Relaxed structures: F-43m AlAs(110) on C2/m Ga2O3(100)

3 cells of AlAs(110) on 4 of Ga2O3(100), with [001] along [001]; the film is strained by +2.5% and +1.1% in the plane and −1.0% along its normal. The learned potential PET-MAD placed the film on the substrate, for up to three pairs of terminations. DFT then relaxed up to 6 Å on each side of the interface, with the rest of the substrate held and the rest of the film rigid, and the same atoms of each slab alone.

The strained slab of F-43m AlAs(110) alone (27 Al and 27 As atoms), relaxed in r2SCAN+rVV10:
54
Lattice="0 5.807 0 -12.1587 0 0 0 0 30.24" pbc="T T F"
As -11.017 1.482 7.014
As -6.964 1.482 7.014
As -2.911 1.482 7.014
Al -8.993 0.328 7.686
Al -4.94 0.328 7.686
Al -0.887 0.328 7.686
Al -11.015 2.792 9.091
Al -6.962 2.792 9.091
Al -2.909 2.792 9.091
As -8.989 4.224 9.187
As -4.936 4.225 9.187
As -0.883 4.225 9.187
As -11.019 1.357 11.14
As -6.966 1.357 11.14
As -2.913 1.357 11.14
Al -8.993 5.716 11.173
Al -4.94 5.716 11.173
Al -0.887 5.716 11.173
Al -11.021 2.801 13.137
Al -6.969 2.801 13.137
Al -2.916 2.801 13.137
As -8.995 4.237 13.137
As -4.942 4.237 13.137
As -0.889 4.237 13.137
As -11.022 1.334 15.12
As -6.969 1.334 15.12
As -2.916 1.334 15.12
Al -8.995 5.705 15.12
Al -4.942 5.705 15.12
Al -0.889 5.705 15.12
Al -11.021 2.801 17.103
Al -6.969 2.801 17.103
Al -2.916 2.801 17.103
As -8.995 4.237 17.104
As -4.942 4.237 17.104
As -0.889 4.237 17.104
As -11.02 1.359 19.098
As -6.967 1.359 19.098
As -2.914 1.359 19.098
Al -8.992 5.718 19.068
Al -4.94 5.718 19.068
Al -0.887 5.718 19.068
Al -11.02 2.791 21.148
Al -6.967 2.791 21.148
Al -2.915 2.791 21.148
As -8.995 4.227 21.054
As -4.942 4.227 21.054
As -0.889 4.227 21.054
Al -8.999 0.325 22.562
Al -4.946 0.325 22.562
Al -0.893 0.325 22.562
As -11.026 1.485 23.226
As -6.973 1.485 23.226
As -2.92 1.485 23.226
